Relaxed structures from a DFT study of Rh(acac)(CO)2 adsorbed on Si-terminated MnP-type RhSi(011) (axes b < a < c)

They can include metastable forms and reference structures, such as a clean host or a free molecule. Learned potentials proposed many of the starting structures, and made any amorphous part.

A slab (C7H7O4Rh49Si48), relaxed in rev-vdW-DF2 with the first 48 atoms held:
115
Lattice="13.2151 0 0 -5.5688 11.9845 0 0 0 25" pbc="T T F"
Si 12.645 1.027 6
Si 5.431 1.414 6
Si 7.949 4.023 6
Si 0.735 4.41 6
Si 3.253 7.019 6
Si 9.255 7.406 6
Si -1.443 10.016 6
Si 4.559 10.403 6
Rh 10.353 0.718 6.726
Rh 1.421 2.201 6.726
Rh 5.657 3.714 6.726
Rh 9.94 5.197 6.726
Rh 0.961 6.71 6.726
Rh 5.244 8.194 6.726
Rh -3.735 9.707 6.726
Rh 0.548 11.19 6.726
Rh 3.475 0.243 6.992
Rh 7.711 1.756 6.992
Rh -1.221 3.239 6.992
Rh 3.015 4.752 6.992
Rh 7.298 6.235 6.992
Rh -1.681 7.748 6.992
Rh 2.602 9.231 6.992
Rh 6.838 10.744 6.992
Si 3.701 2.543 7.718
Si 9.702 2.93 7.718
Si -0.995 5.539 7.718
Si 5.006 5.926 7.718
Si 7.524 8.535 7.718
Si 0.31 8.922 7.718
Si 2.828 11.531 7.718
Si -4.386 11.918 7.718
Si 0.161 2.173 8.795
Si 6.162 2.559 8.795
Si 8.68 5.169 8.795
Si 1.466 5.556 8.795
Si 3.984 8.165 8.795
Si -3.23 8.552 8.795
Si -0.712 11.161 8.795
Si 5.289 11.548 8.795
Rh 6.848 0.35 9.521
Rh 11.084 1.863 9.521
Rh 2.152 3.346 9.521
Rh 6.388 4.859 9.521
Rh -2.544 6.343 9.521
Rh 1.692 7.856 9.521
Rh 5.975 9.339 9.521
Rh -3.004 10.852 9.521
Rh -0.473 4.394 9.722
Rh 3.743 5.918 9.719
Rh -0.949 8.912 9.74
Rh 3.35 10.385 9.729
Rh 7.566 11.911 9.733
Rh 4.234 1.409 9.755
Rh 8.451 2.938 9.77
Rh 8.042 7.385 9.758
Si 9.112 0.726 10.495
Si 1.926 1.084 10.482
Si 4.414 3.721 10.472
Si 10.453 4.08 10.485
Si -0.269 6.703 10.482
Si 5.748 7.074 10.478
Si 8.248 9.706 10.48
Si 1.058 10.076 10.487
Si 6.979 3.741 11.599
Si 9.454 6.477 11.636
Si 5.639 0.446 11.671
Si 11.659 0.812 11.692
Si 0.894 3.447 11.659
Si 2.309 6.788 11.655
Si 4.751 9.443 11.658
Si -2.371 9.782 11.671
Rh -1.416 3.179 12.231
Rh 2.992 4.566 12.242
Rh 3.311 0.166 12.266
Rh 7.72 1.568 12.322
Rh 7.143 6.11 12.267
Rh -1.681 7.565 12.288
Rh 2.449 9.153 12.26
Rh 6.832 10.566 12.267
Rh 4.14 11.607 12.441
Rh 0.694 1.165 12.494
Rh 5.01 2.604 12.465
Rh 0.331 5.639 12.495
Rh 4.536 7.146 12.481
Rh 8.833 8.631 12.492
Rh -0.146 10.155 12.514
Rh 9.163 4.154 12.644
Si -1.944 5.32 13.013
Si 0.555 7.942 13.049
Si -4.152 10.941 13.031
Si 2.696 2.344 13.052
Si 5.144 4.955 13.109
Si 6.529 8.324 13.052
Si 1.864 11.324 13.074
Si 9.974 1.924 13.316
Rh 6.913 4.055 14.32
C 8.694 5.007 14.473
O 10.354 1.6 14.962
H 5.872 11.173 15.203
O 9.23 5.676 15.282
H 5.627 0.912 15.39
O 7.891 2.457 15.397
C 9.972 0.611 15.772
C 5.999 4.785 15.78
C 7.614 1.373 15.967
C 5.503 11.655 16.127
C 8.683 0.452 16.235
C 6.199 1.038 16.328
H 11.919 0.239 16.541
O 5.503 5.289 16.694
H 5.183 10.887 16.841
H 6.118 0.121 16.923
H 5.74 1.882 16.866
H 2.905 11.567 16.857

A slab (C7H7O4Rh49Si48), relaxed in rev-vdW-DF2 with the first 48 atoms held:
115
Lattice="13.2151 0 0 -5.5688 11.9845 0 0 0 25" pbc="T T F"
Si 12.645 1.027 6
Si 5.431 1.414 6
Si 7.949 4.023 6
Si 0.735 4.41 6
Si 3.253 7.019 6
Si 9.255 7.406 6
Si -1.443 10.016 6
Si 4.559 10.403 6
Rh 10.353 0.718 6.726
Rh 1.421 2.201 6.726
Rh 5.657 3.714 6.726
Rh 9.94 5.197 6.726
Rh 0.961 6.71 6.726
Rh 5.244 8.194 6.726
Rh -3.735 9.707 6.726
Rh 0.548 11.19 6.726
Rh 3.475 0.243 6.992
Rh 7.711 1.756 6.992
Rh -1.221 3.239 6.992
Rh 3.015 4.752 6.992
Rh 7.298 6.235 6.992
Rh -1.681 7.748 6.992
Rh 2.602 9.231 6.992
Rh 6.838 10.744 6.992
Si 3.701 2.543 7.718
Si 9.702 2.93 7.718
Si -0.995 5.539 7.718
Si 5.006 5.926 7.718
Si 7.524 8.535 7.718
Si 0.31 8.922 7.718
Si 2.828 11.531 7.718
Si -4.386 11.918 7.718
Si 0.161 2.173 8.795
Si 6.162 2.559 8.795
Si 8.68 5.169 8.795
Si 1.466 5.556 8.795
Si 3.984 8.165 8.795
Si -3.23 8.552 8.795
Si -0.712 11.161 8.795
Si 5.289 11.548 8.795
Rh 6.848 0.35 9.521
Rh 11.084 1.863 9.521
Rh 2.152 3.346 9.521
Rh 6.388 4.859 9.521
Rh -2.544 6.343 9.521
Rh 1.692 7.856 9.521
Rh 5.975 9.339 9.521
Rh -3.004 10.852 9.521
Rh 4.222 1.393 9.734
Rh 8.446 2.921 9.735
Rh -0.473 4.39 9.733
Rh 3.752 5.933 9.75
Rh 8.05 7.387 9.723
Rh -0.951 8.914 9.728
Rh 3.363 10.402 9.75
Rh 7.567 11.903 9.758
Si 9.128 0.708 10.49
Si 1.937 1.08 10.486
Si 4.43 3.707 10.478
Si 10.453 4.084 10.483
Si -0.263 6.708 10.48
Si 5.771 7.07 10.475
Si 8.253 9.691 10.482
Si 1.065 10.061 10.483
Si 11.722 0.815 11.637
Si 4.722 9.411 11.597
Si 5.611 0.447 11.663
Si 0.917 3.457 11.664
Si 7.009 3.769 11.664
Si 9.446 6.455 11.66
Si 2.255 6.812 11.704
Si -2.386 9.784 11.664
Rh 7.138 6.141 12.246
Rh -1.678 7.571 12.242
Rh 2.44 9.165 12.25
Rh 3.311 0.162 12.274
Rh 7.729 1.543 12.256
Rh -1.386 3.166 12.28
Rh 3.013 4.573 12.255
Rh 6.792 10.551 12.277
Rh 0.718 1.161 12.5
Rh 5.02 2.627 12.493
Rh 9.233 4.176 12.498
Rh 0.311 5.629 12.471
Rh 4.505 7.146 12.46
Rh 8.828 8.622 12.484
Rh -0.168 10.131 12.474
Rh 4.18 11.569 12.663
Si 9.918 1.986 13.004
Si 2.715 2.348 13.039
Si 5.242 4.943 13.046
Si -1.979 5.361 13.062
Si 6.575 8.258 13.121
Si -4.157 10.923 13.062
Si 1.806 11.315 13.079
Si 0.522 7.934 13.259
Rh 5.014 9.487 14.361
C 5.148 11.482 14.508
O 0.714 7.833 14.951
O 11.14 0.285 15.283
H -1.755 8.778 15.32
O 3.093 9.13 15.374
C 6.108 8.979 15.788
C 0.278 8.628 15.926
C -1.18 8.524 16.229
C 2.506 9.716 16.32
H -1.436 7.48 16.472
C 1.118 9.468 16.613
H 3.179 11.719 16.621
O 6.812 8.773 16.683
H -1.483 9.181 17.052
C 3.215 10.751 17.149
H 4.274 10.49 17.269
H 0.684 10.033 17.436
H 2.743 10.882 18.13

A slab (C7H7O4Rh49Si48), relaxed in rev-vdW-DF2 with the first 48 atoms held:
115
Lattice="13.2151 0 0 -5.5688 11.9845 0 0 0 25" pbc="T T F"
Si 12.645 1.027 6
Si 5.431 1.414 6
Si 7.949 4.023 6
Si 0.735 4.41 6
Si 3.253 7.019 6
Si 9.255 7.406 6
Si -1.443 10.016 6
Si 4.559 10.403 6
Rh 10.353 0.718 6.726
Rh 1.421 2.201 6.726
Rh 5.657 3.714 6.726
Rh 9.94 5.197 6.726
Rh 0.961 6.71 6.726
Rh 5.244 8.194 6.726
Rh -3.735 9.707 6.726
Rh 0.548 11.19 6.726
Rh 3.475 0.243 6.992
Rh 7.711 1.756 6.992
Rh -1.221 3.239 6.992
Rh 3.015 4.752 6.992
Rh 7.298 6.235 6.992
Rh -1.681 7.748 6.992
Rh 2.602 9.231 6.992
Rh 6.838 10.744 6.992
Si 3.701 2.543 7.718
Si 9.702 2.93 7.718
Si -0.995 5.539 7.718
Si 5.006 5.926 7.718
Si 7.524 8.535 7.718
Si 0.31 8.922 7.718
Si 2.828 11.531 7.718
Si -4.386 11.918 7.718
Si 0.161 2.173 8.795
Si 6.162 2.559 8.795
Si 8.68 5.169 8.795
Si 1.466 5.556 8.795
Si 3.984 8.165 8.795
Si -3.23 8.552 8.795
Si -0.712 11.161 8.795
Si 5.289 11.548 8.795
Rh 6.848 0.35 9.521
Rh 11.084 1.863 9.521
Rh 2.152 3.346 9.521
Rh 6.388 4.859 9.521
Rh -2.544 6.343 9.521
Rh 1.692 7.856 9.521
Rh 5.975 9.339 9.521
Rh -3.004 10.852 9.521
Rh 4.221 1.394 9.735
Rh 8.445 2.927 9.709
Rh -0.476 4.393 9.747
Rh 3.747 5.917 9.739
Rh 8.044 7.39 9.729
Rh -0.952 8.908 9.732
Rh 3.364 10.395 9.747
Rh 7.566 11.89 9.809
Si 9.11 0.726 10.439
Si 1.926 1.091 10.505
Si 4.429 3.7 10.474
Si 10.446 4.087 10.487
Si -0.267 6.706 10.491
Si 5.758 7.071 10.463
Si 8.25 9.675 10.511
Si 1.056 10.079 10.491
Si 11.728 0.784 11.587
Si 7.01 3.771 11.642
Si 4.754 9.4 11.634
Si -2.37 9.778 11.648
Si 5.642 0.416 11.697
Si 0.924 3.473 11.653
Si 9.457 6.477 11.658
Si 2.308 6.793 11.669
Rh 7.701 1.564 12.177
Rh 7.158 6.134 12.24
Rh 2.432 9.16 12.245
Rh 3.303 0.179 12.263
Rh -1.376 3.155 12.273
Rh 3.022 4.572 12.265
Rh -1.676 7.578 12.283
Rh 4.126 11.558 12.398
Rh 5.026 2.619 12.488
Rh 9.226 4.175 12.495
Rh 0.325 5.643 12.504
Rh 4.551 7.131 12.49
Rh 8.837 8.655 12.544
Rh -0.159 10.156 12.494
Rh 6.767 10.559 12.568
Rh 0.706 1.187 12.712
Si 9.813 1.976 13.042
Si 2.749 2.361 13.035
Si 5.259 4.918 13.04
Si 6.556 8.242 13.036
Si -1.985 5.338 13.061
Si 0.563 7.957 13.075
Si -4.068 10.927 13.097
Si 1.87 11.336 13.277
Rh 11.59 0.829 14.055
C 6.198 10.822 14.502
C -0.047 1.804 14.705
O 1.902 11.482 14.976
H 5.058 0.666 15.058
O 6.047 10.212 15.497
O 9.998 0.663 15.631
O 0.454 2.397 15.586
C 7.044 0.457 15.806
H 9.635 3.628 15.854
C 5.567 0.478 16.022
C 9.294 1.544 16.188
C 7.88 1.363 16.409
H -0.34 11.471 16.363
H 10.993 2.78 16.644
C 9.9 2.858 16.601
H 5.261 1.243 16.745
H 7.396 2.1 17.052
H 9.499 3.196 17.567
